Relaxed structures from a DFT study of interstitial H in amorphous Ga-Zn oxide (Ga:Zn = 2:1)

They can include metastable forms and reference structures, such as a clean host or a free molecule. Learned potentials proposed many of the starting structures, and made any amorphous part.

A periodic cell (Ga48O96Zn24), relaxed in r2SCAN:
168
Lattice="12.9388 0 0 0 12.9388 0 0 0 12.9388" pbc="T T T"
O 7.488 1.273 0.134
Zn 0.443 2.932 0.094
O 3.806 5.418 0.194
Ga 5.48 4.551 0.257
O 1.287 8.841 0.302
O 4.206 8.358 0.387
O 8.853 4.873 0.543
Zn 3.799 12.711 0.472
Ga 9.244 0.906 0.595
Zn 10.412 3.693 0.838
O 6.964 9.417 0.905
Ga 5.206 9.869 0.885
O 11.665 10.075 1.045
O 6.131 6.017 1.192
O 5.345 3.087 1.307
Ga 9.883 6.255 1.286
Ga 0.82 7.292 1.252
O 1.94 12.368 1.293
Ga 4.417 6.83 1.387
Ga 6.301 1.537 1.487
O 10.429 1.965 1.634
Ga 10.55 11.556 1.607
O 4.983 0.327 1.802
O 9.581 7.938 1.825
O 0.467 2.498 1.976
O 9.017 12.65 2.09
O 2.438 7.224 2.208
O 12.149 12.464 2.232
Ga 11.997 1.357 2.397
O 10.657 4.988 2.399
O 12.356 7.449 2.368
Ga 11.128 8.865 2.398
Zn 2.735 9.229 2.352
Zn 8.093 9.1 2.462
O 4.469 9.973 2.533
O 2.936 4.18 2.807
O 9.744 10.287 2.809
Ga 0.935 11.858 2.751
Zn 6.609 5.582 3.035
O 1.203 10.052 3.128
O 7.196 1.503 3.17
Zn 4.519 3.281 3.17
Ga 1.243 3.569 3.244
O 4.648 6.557 3.28
Ga 7.891 12.707 3.525
O 0.838 5.303 3.639
Ga 2.655 5.884 3.557
Zn 4.767 12.925 3.694
O 8.261 6.207 3.766
Ga 9.607 4.958 3.919
O 6.919 8.998 3.965
O 6.431 11.767 4.002
O 6.042 4.09 4.064
O 11.899 1.521 4.242
Zn 12.399 6.511 4.19
O 11.607 9.235 4.242
Ga 5.376 10.191 4.187
Zn 10.049 1.756 4.449
O 1.224 12.678 4.37
O 4.762 1.776 4.572
O 9.103 3.342 4.64
O 3.858 11.54 4.607
Ga 6.608 2.488 4.674
Ga 0.456 9.312 4.685
Zn 10.073 10.234 4.702
O 9.017 0.222 4.948
O 1.432 2.777 4.892
Zn 7.682 7.621 5.045
O 10.829 5.804 5.062
Ga 4.726 7.154 5.055
Ga 0.512 1.182 5.303
O 0.734 7.604 5.323
O 4.482 8.943 5.315
O 3.138 6.184 5.354
Ga 2.419 11.685 5.727
O 1.006 10.446 6.013
O 6.187 6.749 6.054
Zn 3.747 1.692 6.203
O 9.065 10.682 6.162
O 7.175 2.226 6.402
O 9.141 7.942 6.431
Ga 9.84 6.241 6.501
O 2.095 0.518 6.599
Zn 8.856 3.266 6.639
Ga 1.18 3.567 6.602
Ga 1.852 6.676 6.606
Ga 9.022 12.464 6.64
O 8.377 5.123 6.752
O 12.826 2.214 6.878
O 0.575 5.271 7.044
O 2.932 3.233 7.095
Zn 4.123 9.243 7.193
O 3.417 11.017 7.272
Ga 6.761 5.704 7.442
Ga 9.159 9.432 7.519
O 10.613 12.784 7.457
O 2.413 8.146 7.648
Zn 0.95 9.382 7.615
O 4.848 0.865 7.686
O 7.563 12.621 7.781
Ga 6.629 1.315 7.9
Ga 11.461 1.488 8.045
O 9.9 2.526 8.008
O 10.646 5.705 8.068
O 5.676 4.449 8.229
O 2.938 5.741 8.256
Ga 1.533 0.739 8.396
Ga 3.827 4.172 8.39
Ga 12.437 5.981 8.449
O 12.754 7.758 8.36
O 10.663 9.987 8.43
Ga 4.134 12.255 8.386
O 12.8 0.123 8.477
O 4.857 8.125 8.609
O 7.699 9.745 8.573
Ga 11.634 11.636 8.692
O 7.588 6.656 8.845
Ga 3.314 7.305 9.143
O 0.151 10.354 9.082
Ga 7.252 11.412 9.191
Ga 9.312 6.19 9.326
Zn 6.62 8.255 9.311
O 1.58 2.272 9.427
O 2.651 12.617 9.432
Ga 11.777 8.863 9.456
O 5.394 11.45 9.483
O 7.069 1.997 9.566
O 11.61 2.123 9.894
Zn 9.76 2.977 9.941
O 10.269 7.643 9.896
Zn 6.074 3.582 10.007
O 4.091 3.32 10.077
O 12.685 5.241 10.13
Zn 1.708 11.006 10.097
Zn 0.134 3.321 10.214
O 10.987 12.168 10.342
O 9.137 4.75 10.454
O 3.133 9.709 10.509
O 7.916 12.06 10.729
Ga 2.781 2.28 10.848
O 2.756 6.872 10.859
Ga 4.807 10.375 10.891
O 6.202 9.156 11.015
Zn 7.777 1.006 11.089
Ga 11.261 0.79 11.291
O 11.901 8.964 11.317
Zn 9.592 11.331 11.379
O 9.628 1.714 11.615
O 1.766 3.667 11.727
O 6.469 4.504 11.652
Ga 10.19 8.082 11.7
O 0.764 11.336 11.799
Ga 8.095 5.336 11.899
Ga 12.204 5.585 11.912
O 8.304 7.175 11.859
Ga 2.404 5.417 11.954
Zn 2.766 8.503 11.98
O 9.204 9.595 12.022
O 2.762 0.907 12.084
Ga 7.535 8.831 12.221
O 12.767 1.15 12.361
O 11.813 3.902 12.461
Ga 12.845 9.915 12.578
O 4.675 11.13 12.585
Ga 1.194 12.909 12.621
O 10.97 6.699 12.684
O 0.847 6.017 12.843
O 10.336 12.445 12.883

A periodic cell (Ga48HO96Zn24, charge -1), relaxed in r2SCAN:
169
Lattice="12.9388 0 0 0 12.9388 0 0 0 12.9388" pbc="T T T"
Zn 0.563 3.115 0.032
O 7.448 1.179 0.118
O 10.28 12.224 0.105
Zn 10.267 3.266 0.187
O 3.881 5.43 0.153
O 1.228 8.777 0.155
Ga 5.516 4.556 0.273
O 8.97 4.698 0.33
O 4.298 8.329 0.28
Zn 3.794 12.562 0.437
Ga 9.166 0.672 0.664
O 6.95 9.217 0.893
Ga 5.221 9.808 0.874
Ga 10.087 5.992 1.122
O 6.147 6.015 1.206
O 11.684 10.03 1.174
O 5.342 3.044 1.262
Ga 0.955 7.324 1.251
H 2.572 11.698 1.286
Ga 4.38 6.865 1.395
Ga 6.246 1.466 1.454
O 10.355 1.823 1.649
O 9.685 7.672 1.636
O 0.281 0.037 1.668
Ga 10.269 11.296 1.726
O 4.918 0.285 1.823
O 0.433 2.812 1.875
O 2.542 7.045 2.12
O 8.677 12.402 2.072
Ga 12.119 1.479 2.169
O 10.755 4.817 2.317
O 12.448 7.359 2.342
Zn 8.125 8.641 2.343
Ga 11.117 8.686 2.407
O 4.626 10.053 2.568
O 2.961 4.193 2.829
O 9.573 9.91 2.773
Zn 2.865 10.829 2.752
Zn 4.522 3.254 3.113
Zn 6.613 5.626 3.059
O 7.127 1.443 3.15
O 1.063 10.226 3.204
Ga 0.107 11.809 3.164
Ga 1.249 3.657 3.255
O 4.742 6.612 3.308
O 11.23 11.922 3.255
Ga 2.742 5.911 3.58
Ga 7.747 12.642 3.609
O 8.309 6.203 3.745
Zn 9.881 1.723 3.84
Ga 9.669 4.949 3.774
Zn 4.716 12.922 3.751
O 0.947 5.324 3.89
O 7.014 8.773 3.903
O 11.81 1.745 3.97
O 6.019 4.091 4.013
Ga 5.671 9.995 4.108
Zn 12.441 6.528 4.196
O 11.612 9.089 4.251
O 6.312 11.735 4.257
O 9.03 3.332 4.384
O 3.341 11.777 4.379
Zn 10.341 10.557 4.485
O 4.75 1.772 4.583
Ga 6.582 2.498 4.622
Ga 0.453 9.287 4.721
O 0.731 12.664 4.696
O 8.948 0.331 4.884
O 1.405 2.746 4.86
O 10.861 5.738 5.008
Ga 4.812 7.219 5.065
Zn 7.808 7.536 5.115
Ga 0.186 1.363 5.204
O 4.631 9.034 5.33
O 3.235 6.256 5.375
O 0.762 7.608 5.371
Ga 2.209 11.809 5.822
O 9.23 10.738 6.009
O 6.243 6.732 6.079
O 0.983 10.394 6.103
Zn 3.782 1.692 6.243
O 7.139 2.312 6.35
Zn 8.888 3.253 6.301
Ga 1.206 3.59 6.548
Ga 9.909 6.193 6.463
O 9.211 7.901 6.475
Ga 9.123 12.509 6.54
Ga 1.914 6.7 6.586
O 2.213 0.557 6.746
O 12.753 2.295 6.819
O 8.439 5.085 6.758
O 0.648 5.299 7.04
O 2.924 3.233 7.108
Zn 4.124 9.34 7.183
O 3.481 11.131 7.187
Ga 6.805 5.646 7.44
Ga 9.277 9.506 7.376
O 10.719 12.752 7.384
O 4.96 0.934 7.744
O 9.83 2.409 7.668
O 2.461 8.156 7.656
Zn 0.977 9.379 7.722
O 7.679 12.675 7.723
Ga 6.753 1.362 7.854
Ga 11.434 1.489 7.949
O 10.716 5.716 8.05
O 5.707 4.406 8.252
O 3.041 5.734 8.274
Ga 3.848 4.125 8.418
Ga 12.508 6.018 8.422
O 12.795 7.806 8.434
O 7.787 9.812 8.425
O 10.729 10.029 8.404
Ga 4.162 12.325 8.379
Ga 1.561 0.784 8.468
O 12.803 0.22 8.575
O 4.887 8.228 8.586
Ga 11.688 11.671 8.717
O 7.606 6.671 8.801
Ga 3.398 7.315 9.123
Ga 7.326 11.448 9.117
Zn 6.7 8.327 9.159
O 0.205 10.426 9.179
Ga 9.341 6.243 9.267
Zn 9.422 3.037 9.428
O 5.461 11.48 9.425
O 7.366 2.108 9.509
O 1.48 2.291 9.538
Ga 11.775 8.91 9.495
O 2.721 12.693 9.514
O 11.317 2.211 9.745
O 10.293 7.666 9.887
O 4.126 3.117 10.029
Zn 6.077 3.515 10.008
O 12.815 5.239 10.053
Zn 12.876 3.27 10.246
O 9.087 4.721 10.288
Zn 1.725 11.121 10.269
O 10.965 12.219 10.357
O 3.168 9.822 10.548
O 8.007 12.114 10.651
O 2.816 6.927 10.833
Ga 4.892 10.389 10.846
Ga 2.74 2.227 10.917
O 6.29 9.178 10.892
Ga 11.233 0.91 11.148
Zn 7.849 1.03 11.114
O 11.803 9.098 11.344
Zn 9.62 11.29 11.41
O 6.476 4.44 11.641
Ga 10.178 8.067 11.711
O 1.932 3.706 11.755
Ga 8.101 5.287 11.788
Ga 12.333 5.611 11.808
O 8.315 7.112 11.78
O 9.683 1.683 11.875
Ga 2.487 5.471 11.932
Zn 2.801 8.563 11.984
O 9.154 9.556 12.016
O 0.776 11.397 12.003
O 12.733 1.321 12.167
O 11.883 3.876 12.198
Ga 7.503 8.744 12.176
O 2.623 0.89 12.29
O 11.034 6.632 12.533
O 4.876 11.13 12.552
Ga 12.801 9.928 12.662
Ga 0.973 0.071 12.825
O 0.908 5.984 12.828

A periodic cell (Ga48HO96Zn24, charge -1), relaxed in HSE06:
169
Lattice="12.9388 0 0 0 12.9388 0 0 0 12.9388" pbc="T T T"
Zn 0.566 3.114 0.035
O 7.457 1.172 0.135
O 3.885 5.426 0.143
O 1.23 8.768 0.147
O 10.264 12.217 0.116
Zn 10.271 3.265 0.182
Ga 5.516 4.552 0.269
O 8.981 4.704 0.312
O 4.303 8.324 0.294
Zn 3.806 12.57 0.432
Ga 9.174 0.674 0.677
O 6.955 9.218 0.875
Ga 5.228 9.803 0.873
Ga 10.085 5.998 1.114
O 6.136 5.998 1.217
Ga 0.961 7.321 1.244
O 11.688 10.031 1.167
O 5.351 3.04 1.255
H 2.564 11.709 1.277
Ga 4.382 6.853 1.395
Ga 6.253 1.467 1.462
O 10.372 1.824 1.64
O 9.695 7.672 1.643
O 0.29 0.047 1.674
Ga 10.284 11.303 1.737
O 4.917 0.301 1.822
O 0.438 2.82 1.881
O 2.545 7.029 2.109
O 8.697 12.422 2.099
Ga 12.129 1.487 2.167
O 10.746 4.83 2.31
O 12.459 7.368 2.332
Zn 8.133 8.661 2.327
Ga 11.126 8.691 2.396
O 4.641 10.062 2.565
O 2.96 4.189 2.846
O 9.585 9.915 2.764
Zn 2.871 10.821 2.758
Zn 4.518 3.24 3.1
Zn 6.61 5.605 3.067
O 7.111 1.439 3.169
O 1.063 10.238 3.209
Ga 0.119 11.824 3.172
Ga 1.248 3.665 3.261
O 4.736 6.612 3.311
O 11.247 11.912 3.259
Ga 2.745 5.911 3.577
Ga 7.749 12.649 3.621
O 8.306 6.184 3.748
Zn 4.721 12.913 3.75
Ga 9.68 4.952 3.775
Zn 9.893 1.718 3.856
O 0.951 5.333 3.879
O 7.032 8.781 3.896
O 11.819 1.729 3.966
O 6.01 4.068 4.012
Ga 5.685 9.988 4.102
Zn 12.445 6.538 4.189
O 11.62 9.083 4.24
O 6.319 11.729 4.252
O 9.071 3.336 4.393
O 3.33 11.786 4.375
Zn 10.348 10.544 4.482
O 4.733 1.762 4.594
Ga 6.544 2.479 4.64
Ga 0.454 9.292 4.716
O 0.733 12.674 4.705
O 8.944 0.33 4.897
O 1.387 2.764 4.868
O 10.858 5.757 5.006
Ga 4.808 7.216 5.063
Zn 7.801 7.527 5.106
Ga 0.189 1.371 5.207
O 4.652 9.028 5.326
O 3.225 6.272 5.369
O 0.76 7.618 5.372
Ga 2.21 11.812 5.822
O 9.247 10.739 6.014
O 6.237 6.72 6.071
O 0.987 10.394 6.096
Zn 3.773 1.689 6.262
Zn 8.873 3.261 6.302
O 7.129 2.308 6.356
Ga 9.906 6.201 6.458
O 9.205 7.905 6.474
Ga 9.118 12.503 6.546
Ga 1.2 3.591 6.56
Ga 1.906 6.706 6.58
O 2.209 0.551 6.758
O 12.752 2.292 6.822
O 8.439 5.095 6.762
O 0.651 5.302 7.048
O 2.916 3.236 7.117
Zn 4.115 9.338 7.171
O 3.489 11.135 7.178
Ga 6.806 5.653 7.44
Ga 9.275 9.507 7.376
O 10.695 12.755 7.412
O 9.841 2.429 7.665
O 2.451 8.152 7.658
Zn 0.961 9.375 7.712
O 7.673 12.674 7.722
O 4.96 0.925 7.752
Ga 6.749 1.357 7.861
Ga 11.428 1.489 7.95
O 10.711 5.737 8.044
O 5.705 4.418 8.254
O 3.045 5.734 8.269
Ga 3.85 4.13 8.415
Ga 12.5 6.023 8.421
O 12.786 7.808 8.438
O 7.785 9.821 8.417
O 10.724 10.029 8.408
Ga 4.157 12.32 8.38
Ga 1.551 0.772 8.476
O 12.793 0.215 8.558
O 4.876 8.227 8.579
Ga 11.678 11.672 8.73
O 7.605 6.681 8.793
Ga 3.396 7.309 9.115
Zn 6.688 8.337 9.148
Ga 7.318 11.45 9.113
O 0.197 10.425 9.176
Ga 9.335 6.251 9.26
Zn 9.428 3.039 9.426
O 5.457 11.481 9.428
O 7.353 2.1 9.515
O 1.472 2.273 9.55
Ga 11.772 8.914 9.495
O 2.713 12.678 9.505
O 11.316 2.202 9.747
O 10.293 7.664 9.885
O 4.116 3.119 10.023
Zn 6.069 3.517 10.007
O 12.798 5.239 10.048
Zn 12.871 3.271 10.246
O 9.074 4.728 10.272
Zn 1.721 11.11 10.276
O 10.972 12.218 10.372
O 3.176 9.829 10.564
O 8.003 12.113 10.64
O 2.827 6.918 10.827
Ga 2.735 2.233 10.918
O 6.287 9.178 10.891
Ga 4.896 10.393 10.851
Zn 7.846 1.021 11.124
Ga 11.234 0.911 11.153
O 11.809 9.09 11.342
Zn 9.609 11.296 11.418
O 6.48 4.441 11.643
Ga 10.182 8.063 11.702
O 1.935 3.71 11.755
Ga 8.102 5.288 11.778
Ga 12.335 5.61 11.805
O 8.313 7.108 11.778
O 9.684 1.675 11.878
Ga 2.489 5.472 11.931
Zn 2.814 8.554 11.984
O 9.155 9.545 11.995
O 0.776 11.394 12.013
O 12.731 1.314 12.176
O 11.893 3.876 12.194
Ga 7.507 8.741 12.162
O 2.619 0.892 12.283
O 11.033 6.628 12.524
O 4.883 11.126 12.556
Ga 12.805 9.92 12.66
Ga 0.974 0.067 12.828
O 0.909 5.989 12.815

A periodic cell (Ga48O96Zn24), relaxed in r2SCAN:
168
Lattice="12.9388 0 0 0 12.9388 0 0 0 12.9388" pbc="T T T"
O 7.429 1.123 0.15
Zn 0.559 3.135 0.085
O 10.309 12.218 0.123
Zn 4.035 12.783 0.145
O 3.872 5.423 0.195
O 1.236 8.752 0.201
Ga 5.507 4.538 0.292
O 4.278 8.318 0.324
Zn 10.308 3.293 0.354
O 8.955 4.694 0.365
Ga 9.182 0.668 0.681
O 6.927 9.257 0.914
Ga 5.186 9.805 0.888
O 6.147 5.988 1.23
Ga 10.057 5.999 1.152
O 11.723 10.021 1.224
O 5.312 3.006 1.262
Ga 0.949 7.306 1.304
Ga 4.384 6.843 1.432
Ga 6.24 1.448 1.485
O 10.414 1.77 1.694
O 9.683 7.677 1.685
Ga 10.307 11.298 1.741
O 0.422 12.913 1.693
O 4.869 0.246 1.776
O 0.461 2.746 1.909
O 8.715 12.409 2.102
Ga 12.176 1.385 2.212
O 2.541 7.068 2.188
O 10.743 4.775 2.299
Zn 8.134 8.677 2.342
O 12.445 7.347 2.401
Ga 11.12 8.681 2.451
O 4.657 10.048 2.611
O 2.95 4.181 2.84
O 9.586 9.932 2.789
Zn 4.501 3.231 3.118
Zn 6.615 5.58 3.08
O 7.083 1.405 3.174
Ga 0.182 11.745 3.191
O 11.305 11.922 3.248
Ga 1.252 3.611 3.294
O 4.758 6.591 3.332
O 1.077 10.11 3.281
Zn 2.943 10.249 3.307
Ga 2.728 5.885 3.613
Ga 7.769 12.637 3.627
Zn 4.668 12.857 3.72
Ga 9.682 4.901 3.785
O 8.314 6.146 3.755
Zn 9.944 1.689 3.882
O 0.943 5.28 3.924
O 7.066 8.749 3.933
O 11.867 1.698 4.004
O 5.997 4.046 4.031
Ga 5.763 9.978 4.143
Zn 12.443 6.48 4.234
O 6.316 11.733 4.247
O 11.571 9.097 4.302
O 9.059 3.284 4.39
Zn 10.331 10.597 4.501
O 3.336 11.723 4.46
O 4.703 1.712 4.575
Ga 6.522 2.444 4.651
O 0.761 12.615 4.728
Ga 0.376 9.235 4.838
O 8.971 0.304 4.904
O 1.433 2.711 4.901
O 10.858 5.7 5.024
Ga 4.812 7.203 5.08
Zn 7.845 7.478 5.123
Ga 0.227 1.318 5.255
O 4.58 9.041 5.278
O 3.228 6.26 5.394
O 0.731 7.558 5.441
Ga 2.19 11.796 5.901
O 9.221 10.729 6.032
O 6.245 6.755 6.104
O 0.968 10.367 6.165
Zn 3.759 1.68 6.256
Zn 8.867 3.231 6.301
O 7.122 2.278 6.36
Ga 9.92 6.164 6.486
O 9.226 7.878 6.497
Ga 1.197 3.569 6.585
Ga 1.926 6.667 6.645
Ga 9.111 12.498 6.574
O 2.184 0.553 6.786
O 12.752 2.271 6.849
O 8.435 5.069 6.758
O 2.925 3.226 7.133
O 0.648 5.272 7.094
Zn 4.121 9.327 7.175
O 3.461 11.113 7.242
Ga 9.283 9.489 7.392
O 10.703 12.74 7.422
Ga 6.815 5.649 7.453
O 9.819 2.406 7.679
O 2.471 8.16 7.673
O 7.662 12.662 7.748
O 4.943 0.923 7.763
Zn 0.985 9.363 7.797
Ga 6.739 1.35 7.881
Ga 11.418 1.48 7.974
O 10.716 5.71 8.084
O 5.715 4.408 8.259
O 3.059 5.757 8.27
Ga 3.858 4.142 8.415
O 10.738 10.012 8.422
Ga 4.159 12.32 8.413
Ga 1.543 0.776 8.514
Ga 12.508 6.003 8.47
O 12.815 7.79 8.506
O 7.798 9.806 8.453
O 12.788 0.211 8.609
O 4.894 8.253 8.605
O 7.613 6.668 8.816
Ga 11.676 11.661 8.752
Ga 3.405 7.335 9.15
Ga 7.329 11.44 9.149
Zn 6.711 8.322 9.174
O 0.199 10.423 9.23
Ga 9.344 6.243 9.298
Zn 9.408 3.048 9.43
O 7.356 2.101 9.53
Ga 11.77 8.9 9.535
O 5.456 11.471 9.461
O 1.45 2.294 9.567
O 2.716 12.685 9.551
O 11.284 2.198 9.775
O 10.292 7.664 9.93
O 4.123 3.141 10.035
Zn 6.083 3.525 10.018
O 12.803 5.224 10.103
Zn 12.832 3.259 10.29
O 9.076 4.719 10.31
Zn 1.733 11.095 10.285
O 10.967 12.207 10.398
O 3.148 9.756 10.536
O 8.005 12.111 10.682
Ga 4.866 10.327 10.822
Ga 2.733 2.272 10.908
O 2.824 6.904 10.853
O 6.279 9.155 10.923
Zn 7.861 1.035 11.139
Ga 11.199 0.908 11.184
O 11.797 9.111 11.385
Zn 9.616 11.278 11.442
O 6.469 4.429 11.663
O 1.937 3.699 11.805
Ga 8.096 5.273 11.816
O 8.31 7.104 11.827
Ga 10.174 8.066 11.751
O 9.67 1.682 11.94
Ga 12.324 5.606 11.856
Ga 2.483 5.466 11.968
Zn 2.785 8.529 12.008
O 9.146 9.55 12.065
O 0.889 11.354 12.088
O 12.725 1.319 12.185
Ga 7.495 8.734 12.209
O 2.638 0.888 12.275
O 11.876 3.869 12.252
O 4.763 11.097 12.544
O 11.033 6.638 12.58
Ga 12.818 9.908 12.698
Ga 0.959 0.079 12.801
O 0.907 5.972 12.876

A periodic cell (Ga48HO96Zn24, charge +1), relaxed in r2SCAN:
169
Lattice="12.9388 0 0 0 12.9388 0 0 0 12.9388" pbc="T T T"
Zn 0.508 2.966 0.081
O 1.304 8.784 0.149
O 7.397 1.172 0.151
O 3.844 5.376 0.181
Ga 5.472 4.482 0.266
O 4.339 8.292 0.317
O 8.957 4.785 0.439
Zn 3.74 12.697 0.521
Ga 9.113 0.801 0.688
O 6.956 9.343 0.944
Ga 5.176 9.805 0.92
O 11.825 10.155 1.113
O 6.162 5.938 1.158
Ga 10.105 6.056 1.218
O 5.269 2.995 1.295
Ga 1.002 7.345 1.253
Ga 4.418 6.806 1.396
O 1.837 12.46 1.371
Ga 6.218 1.459 1.519
O 10.255 2.06 1.468
Ga 10.527 11.526 1.601
O 9.78 7.8 1.664
O 4.937 0.216 1.899
O 0.433 2.538 1.934
Ga 11.837 1.53 2.208
O 2.587 7.081 2.155
O 8.977 12.622 2.213
O 11.993 12.609 2.213
Zn 8.268 8.835 2.258
Ga 11.228 8.831 2.343
O 12.54 7.512 2.388
O 10.832 4.972 2.457
O 4.759 10.009 2.678
O 9.765 10.185 2.677
Ga 0.709 11.944 2.732
O 2.91 4.16 2.836
Zn 6.638 5.546 3.005
O 7.145 1.458 3.196
Zn 4.475 3.232 3.166
Ga 1.185 3.611 3.213
O 4.858 6.621 3.268
O 1.204 10.223 3.313
Zn 3.093 10.14 3.501
Ga 2.633 5.877 3.55
Ga 7.809 12.672 3.614
O 8.304 6.201 3.678
O 0.848 5.311 3.755
Zn 4.707 12.867 3.803
Ga 9.668 4.964 3.855
O 11.587 1.861 4.016
O 5.972 4.086 4.041
O 7.491 9.016 4.026
Ga 5.946 9.958 4.131
Zn 9.711 1.787 4.154
Zn 12.381 6.525 4.166
O 11.529 9.198 4.238
O 6.369 11.751 4.242
O 0.713 12.825 4.436
O 4.746 1.736 4.612
O 8.922 3.42 4.55
Zn 9.826 10.051 4.593
Ga 6.581 2.522 4.68
O 3.405 11.697 4.671
Ga 0.337 9.338 4.76
O 1.314 2.764 4.852
O 8.947 0.242 4.98
Ga 4.791 7.144 5.01
Ga 0.023 1.454 5.128
O 10.844 5.777 5.083
Zn 7.832 7.435 5.094
O 4.673 9.014 5.19
O 3.171 6.278 5.306
O 0.717 7.657 5.392
Ga 1.872 11.999 5.647
O 6.225 6.811 6.076
O 0.928 10.485 6.117
O 9.049 10.664 6.152
H 4.13 11.329 6.163
Zn 3.779 1.712 6.273
O 7.154 2.28 6.398
Zn 8.849 3.311 6.531
Ga 9.913 6.213 6.55
O 9.229 7.924 6.478
Ga 1.146 3.567 6.56
Ga 1.896 6.704 6.605
Ga 9.018 12.44 6.644
O 2.263 0.476 6.754
O 12.687 2.266 6.808
O 8.387 5.166 6.766
O 0.597 5.285 7
O 2.882 3.245 7.092
O 4.199 11.043 7.109
Zn 4.344 9.12 7.153
Ga 6.772 5.746 7.481
Ga 9.186 9.438 7.527
O 10.582 12.74 7.498
O 2.522 8.233 7.604
Zn 0.945 9.326 7.67
O 4.909 1.003 7.806
O 7.559 12.638 7.79
Ga 6.719 1.374 7.92
O 9.831 2.475 7.883
Ga 11.403 1.453 8.011
O 10.698 5.665 8.116
O 5.655 4.488 8.221
O 2.939 5.799 8.19
O 12.8 0.101 8.37
Ga 3.802 4.207 8.363
Ga 12.501 5.965 8.434
O 12.804 7.753 8.411
Ga 4.261 12.345 8.421
Ga 1.544 0.671 8.471
O 10.685 9.981 8.451
O 4.96 8.011 8.582
O 7.717 9.768 8.575
Ga 11.655 11.62 8.718
O 7.623 6.66 8.879
Ga 3.356 7.333 9.141
O 0.168 10.337 9.127
Ga 7.276 11.43 9.211
O 2.683 12.437 9.345
Ga 9.345 6.171 9.356
Zn 6.686 8.268 9.356
O 1.516 2.18 9.518
Ga 11.773 8.847 9.489
O 7.235 2.1 9.568
O 5.441 11.556 9.606
O 11.497 2.08 9.826
Zn 9.546 2.93 9.753
O 10.278 7.638 9.917
O 4.078 3.307 10.024
Zn 6.057 3.6 9.979
O 12.841 5.227 10.077
Zn 1.745 10.907 10.152
Zn 0.017 3.265 10.258
O 9.107 4.71 10.445
O 11.021 12.159 10.382
O 3.217 9.651 10.469
O 7.995 12.106 10.713
O 2.82 6.847 10.836
Ga 2.785 2.294 10.87
Ga 4.829 10.414 10.943
O 6.246 9.224 11.008
Zn 7.751 1.017 11.122
Ga 11.216 0.815 11.272
O 11.842 9.019 11.343
Zn 9.616 11.272 11.372
O 9.613 1.813 11.656
O 6.477 4.416 11.667
Ga 10.188 8.049 11.739
O 1.84 3.656 11.762
Ga 12.342 5.595 11.841
O 8.29 7.162 11.842
O 0.812 11.345 11.815
Ga 8.051 5.34 11.897
Ga 2.455 5.41 11.951
Zn 2.861 8.471 11.989
O 2.752 0.873 12.081
O 9.201 9.568 12.081
O 11.921 3.845 12.204
Ga 7.522 8.81 12.236
O 12.7 1.159 12.39
O 11.035 6.611 12.579
Ga 12.888 9.906 12.565
Ga 1.154 12.934 12.633
O 4.631 11.105 12.661
Zn 10.191 3.371 12.925
O 0.911 5.984 12.867
O 10.214 12.414 12.909
